Relaxed structures from a DFT study of gaseous AlFBr; name: bromofluoroaluminium

They can include metastable forms and fragments. An ion may have rearranged or come apart. Learned potentials proposed many of the starting structures.

The neutral form of AlFBr (1 Al, 1 Br and 1 F atoms, doublet), relaxed in ωB97X-D3(BJ):
3
pbc="F F F"
Al 0.132 0.595 0.319
F -1.417 0.182 0.731
Br 1.285 -0.777 -1.05

The cation of AlFBr (1 Al, 1 Br and 1 F atoms, charge +1, singlet), relaxed in ωB97X-D3(BJ):
3
pbc="F F F"
Al -0.141 0.055 0.093
F -1.398 0.548 0.947
Br 1.539 -0.603 -1.04

The anion of AlFBr (1 Al, 1 Br and 1 F atoms, charge -1, singlet), relaxed in ωB97X-D3(BJ):
3
pbc="F F F"
Al 0.284 0.798 0.418
F -1.314 0.231 0.705
Br 1.031 -1.028 -1.123
